Relaxed point defects in MoS2 (P63/mmc)

Each is one defect in a periodic cell, named by the atoms that it adds and removes. Nearby atoms may have rearranged, and its site needn't be the most stable one. Unless it was free, the lattice is the bulk crystal's, which may come from another functional.

One interstitial Cl atom (ClMo18S36, charge -1), relaxed in r2SCAN+rVV10:
55
Lattice="9.5191 0 0 4.7596 8.2438 0 0 0 12.4349" pbc="T T T"
S 4.759 0.946 1.729
S 3.192 3.663 1.73
S 6.324 3.659 1.731
S 9.517 3.655 1.69
S 7.917 6.427 1.689
S 11.114 6.426 1.691
S 1.654 0.963 1.787
S 7.868 0.955 1.785
S 4.754 6.347 1.788
Mo 7.928 4.584 3.245
Mo 11.098 4.583 3.245
Mo 9.512 7.331 3.245
Mo 3.188 1.849 3.326
Mo 6.324 1.849 3.326
Mo 9.515 1.838 3.278
Mo 4.757 4.56 3.329
Mo 6.344 7.331 3.279
Mo 12.681 7.327 3.283
S 1.582 0.921 4.839
S 4.758 0.893 4.848
S 7.935 0.921 4.839
S 3.144 3.686 4.848
S 6.372 3.684 4.847
S 9.517 3.683 4.8
S 4.759 6.423 4.84
S 7.942 6.412 4.799
S 11.085 6.409 4.801
S 3.193 1.836 7.627
S 6.337 1.833 7.629
S 9.519 1.821 7.589
S 4.762 4.561 7.628
S 7.907 4.559 7.582
S 11.134 4.557 7.58
S 6.343 7.323 7.59
S 12.696 7.323 7.588
S 9.519 7.352 7.58
Mo 1.598 0.916 9.147
Mo 7.935 0.912 9.149
Mo 9.521 3.683 9.101
Mo 4.763 6.406 9.149
Mo 7.955 6.395 9.103
Mo 11.09 6.394 9.101
Mo 4.766 0.913 9.183
Mo 3.181 3.661 9.183
Mo 6.35 3.66 9.184
S 9.524 1.895 10.641
S 6.411 7.289 10.644
S 12.623 7.281 10.64
S 3.164 1.819 10.737
S 6.361 1.817 10.739
S 4.761 4.589 10.738
S 7.954 4.584 10.698
S 11.087 4.582 10.698
S 9.519 7.298 10.699
Cl 4.756 8.239 12.432

One interstitial Cl atom (ClMo18S36, charge +1), loosely relaxed in r2SCAN+rVV10:
55
Lattice="9.5191 0 0 4.7596 8.2438 0 0 0 12.4349" pbc="T T T"
S 7.927 0.918 1.724
S 6.339 3.66 1.723
S 9.518 3.657 1.723
S 4.761 6.405 1.725
S 7.926 6.416 1.722
S 11.095 6.405 1.722
S 1.528 0.881 1.81
S 4.804 0.887 1.796
S 3.171 3.718 1.804
Mo 3.165 1.825 3.305
Mo 6.352 1.83 3.299
Mo 9.492 1.83 3.303
Mo 4.765 4.584 3.302
Mo 7.927 4.575 3.268
Mo 11.086 4.585 3.299
Mo 6.333 7.302 3.304
Mo 9.516 7.307 3.297
Mo 12.683 7.319 3.272
S 1.575 0.909 4.849
S 4.761 0.909 4.845
S 7.923 0.899 4.84
S 3.169 3.668 4.847
S 6.358 3.668 4.836
S 9.503 3.668 4.837
S 4.742 6.412 4.842
S 7.931 6.394 4.836
S 11.108 6.413 4.838
S 3.185 1.836 7.591
S 6.4 1.858 7.616
S 9.477 1.852 7.612
S 4.812 4.614 7.613
S 11.072 4.615 7.61
S 6.342 7.281 7.611
S 9.535 7.283 7.613
S 7.943 4.587 7.669
S 12.694 7.328 7.667
Mo 1.517 0.876 9.101
Mo 4.854 0.872 9.112
Mo 3.182 3.77 9.106
Mo 7.941 0.934 9.208
Mo 6.354 3.669 9.209
Mo 9.539 3.665 9.204
Mo 4.779 6.41 9.207
Mo 7.943 6.43 9.205
Mo 11.1 6.408 9.206
S 3.181 1.838 10.327
S 6.341 1.822 10.748
S 9.541 1.817 10.741
S 4.748 4.578 10.747
S 6.345 7.352 10.742
S 7.945 4.586 10.765
S 11.13 4.579 10.751
S 9.533 7.344 10.753
S 12.695 7.327 10.764
Cl 3.109 1.832 12.234

One interstitial Cl atom (ClMo18S36, atomic moments summing to 0.8 μB), loosely relaxed in r2SCAN+rVV10:
55
Lattice="9.5191 0 0 4.7596 8.2438 0 0 0 12.4349" pbc="T T T"
Cl 2.324 1.504 0.014
S 7.912 0.911 1.733
S 9.498 3.634 1.73
S 6.326 3.656 1.725
S 4.745 6.396 1.737
S 7.895 6.409 1.729
S 11.082 6.398 1.713
S 4.732 0.922 1.766
S 3.177 3.656 1.786
S 1.505 0.874 1.972
Mo 6.323 1.818 3.289
Mo 4.742 4.57 3.302
Mo 7.919 4.57 3.276
Mo 11.081 4.566 3.283
Mo 9.493 7.313 3.277
Mo 12.665 7.311 3.273
Mo 3.158 1.825 3.365
Mo 9.451 1.836 3.355
Mo 6.315 7.267 3.359
S 6.342 3.656 4.83
S 11.082 6.4 4.819
S 1.548 0.895 4.905
S 4.763 0.89 4.855
S 7.876 0.883 4.856
S 3.153 3.681 4.863
S 9.495 3.684 4.853
S 4.706 6.387 4.862
S 7.939 6.382 4.852
S 3.242 1.864 7.547
S 6.428 1.877 7.589
S 9.547 1.867 7.593
S 4.848 4.623 7.599
S 7.986 4.607 7.635
S 11.132 4.62 7.6
S 6.4 7.324 7.599
S 9.576 7.316 7.601
S 12.733 7.339 7.625
Mo 1.633 0.937 9.091
Mo 4.86 0.923 9.093
Mo 3.234 3.736 9.099
Mo 7.979 0.939 9.153
Mo 6.405 3.69 9.181
Mo 9.575 3.69 9.171
Mo 4.816 6.439 9.166
Mo 7.99 6.44 9.177
Mo 11.153 6.429 9.178
S 3.285 1.89 10.479
S 6.398 1.845 10.717
S 9.555 1.834 10.669
S 4.807 4.606 10.72
S 7.989 4.603 10.74
S 11.175 4.59 10.724
S 6.389 7.365 10.689
S 9.576 7.369 10.724
S 12.741 7.351 10.729

One interstitial Cl atom (ClMo18S36, charge +1), loosely relaxed in HSE06:
55
Lattice="9.5191 0 0 4.7596 8.2438 0 0 0 12.4349" pbc="T T T"
S 1.53 0.883 1.822
S 4.799 0.888 1.811
S 7.926 0.917 1.754
S 3.17 3.713 1.818
S 6.338 3.659 1.753
S 9.518 3.655 1.753
S 4.76 6.404 1.755
S 7.924 6.416 1.753
S 11.093 6.404 1.751
Mo 3.162 1.823 3.302
Mo 6.347 1.827 3.301
Mo 9.494 1.826 3.305
Mo 4.759 4.581 3.303
Mo 7.926 4.575 3.273
Mo 11.089 4.582 3.301
Mo 6.331 7.306 3.306
Mo 9.515 7.31 3.299
Mo 12.681 7.318 3.276
S 1.575 0.909 4.827
S 4.758 0.91 4.823
S 7.922 0.899 4.817
S 3.168 3.664 4.825
S 6.357 3.667 4.812
S 9.502 3.667 4.814
S 4.741 6.41 4.819
S 7.929 6.394 4.813
S 11.106 6.412 4.816
S 3.187 1.837 7.624
S 6.404 1.858 7.638
S 9.476 1.852 7.634
S 4.814 4.617 7.635
S 11.072 4.618 7.631
S 6.342 7.281 7.633
S 9.537 7.282 7.634
S 7.944 4.588 7.694
S 12.695 7.329 7.691
Mo 1.519 0.877 9.103
Mo 4.856 0.873 9.113
Mo 3.184 3.772 9.107
Mo 7.944 0.936 9.204
Mo 6.352 3.668 9.206
Mo 9.544 3.664 9.201
Mo 4.782 6.411 9.203
Mo 7.945 6.436 9.201
Mo 11.099 6.408 9.203
S 3.181 1.839 10.323
S 6.344 1.822 10.722
S 9.542 1.818 10.716
S 4.749 4.581 10.721
S 7.946 4.587 10.732
S 11.131 4.581 10.725
S 9.535 7.345 10.727
S 12.696 7.327 10.734
S 6.345 7.353 10.717
Cl 3.113 1.832 12.229

One interstitial Cl atom (ClMo18S36, atomic moments summing to 0.8 μB), relaxed in HSE06:
55
Lattice="9.5191 0 0 4.7596 8.2438 0 0 0 12.4349" pbc="T T T"
Cl 2.324 1.5 0.013
S 11.08 6.397 1.746
S 4.728 0.922 1.79
S 7.91 0.911 1.765
S 3.174 3.65 1.807
S 9.497 3.631 1.762
S 6.324 3.654 1.758
S 4.745 6.393 1.769
S 7.892 6.407 1.762
S 1.505 0.872 1.981
Mo 6.317 1.815 3.294
Mo 4.736 4.566 3.306
Mo 7.919 4.569 3.283
Mo 11.081 4.562 3.287
Mo 9.491 7.314 3.282
Mo 12.663 7.31 3.28
Mo 3.154 1.821 3.365
Mo 9.452 1.831 3.359
Mo 6.312 7.269 3.364
S 4.76 0.889 4.835
S 7.873 0.882 4.836
S 3.151 3.678 4.842
S 6.341 3.655 4.808
S 9.493 3.683 4.833
S 4.703 6.384 4.842
S 7.939 6.381 4.831
S 11.08 6.399 4.798
S 1.546 0.894 4.885
S 3.244 1.866 7.569
S 6.431 1.879 7.61
S 9.55 1.869 7.613
S 4.85 4.627 7.619
S 11.133 4.621 7.621
S 6.402 7.327 7.619
S 9.577 7.317 7.622
S 12.734 7.34 7.646
S 7.987 4.609 7.655
Mo 1.637 0.94 9.09
Mo 4.86 0.929 9.089
Mo 7.985 0.942 9.148
Mo 3.239 3.734 9.095
Mo 6.407 3.693 9.174
Mo 9.576 3.689 9.166
Mo 4.821 6.443 9.16
Mo 7.99 6.443 9.172
Mo 11.154 6.43 9.171
S 3.286 1.891 10.473
S 9.561 1.835 10.647
S 6.4 1.846 10.684
S 4.808 4.609 10.689
S 7.99 4.605 10.708
S 11.177 4.591 10.692
S 6.391 7.37 10.665
S 9.578 7.371 10.691
S 12.743 7.353 10.696

One interstitial Cl atom (ClMo18S36, charge -1), relaxed in HSE06:
55
Lattice="9.5191 0 0 4.7596 8.2438 0 0 0 12.4349" pbc="T T T"
S 9.515 3.653 1.72
S 7.915 6.425 1.719
S 11.112 6.423 1.722
S 4.758 0.945 1.76
S 1.648 0.959 1.804
S 7.87 0.95 1.803
S 3.191 3.661 1.761
S 6.321 3.657 1.762
S 4.753 6.351 1.806
Mo 3.182 1.845 3.33
Mo 6.327 1.844 3.329
Mo 9.514 1.835 3.28
Mo 4.755 4.565 3.331
Mo 7.928 4.582 3.25
Mo 11.094 4.58 3.251
Mo 6.342 7.33 3.281
Mo 9.509 7.328 3.251
Mo 12.677 7.325 3.285
S 1.579 0.918 4.818
S 4.757 0.89 4.826
S 7.936 0.918 4.818
S 3.142 3.685 4.826
S 6.371 3.684 4.826
S 9.515 3.68 4.779
S 4.758 6.424 4.818
S 7.94 6.41 4.779
S 11.083 6.406 4.78
S 3.195 1.837 7.648
S 6.339 1.834 7.65
S 9.521 1.82 7.61
S 4.764 4.563 7.649
S 7.907 4.56 7.603
S 11.136 4.558 7.602
S 6.343 7.326 7.611
S 12.699 7.325 7.61
S 9.52 7.354 7.602
Mo 1.601 0.919 9.144
Mo 7.936 0.914 9.147
Mo 9.523 3.679 9.098
Mo 4.765 6.409 9.147
Mo 7.951 6.399 9.099
Mo 11.096 6.399 9.098
Mo 4.769 0.916 9.177
Mo 3.184 3.664 9.177
Mo 6.351 3.662 9.178
S 9.526 1.892 10.623
S 6.408 7.294 10.625
S 12.629 7.285 10.623
S 3.167 1.821 10.707
S 6.363 1.819 10.709
S 4.763 4.591 10.708
S 7.957 4.587 10.667
S 11.087 4.584 10.667
S 9.52 7.299 10.668
Cl 4.758 8.242 12.432
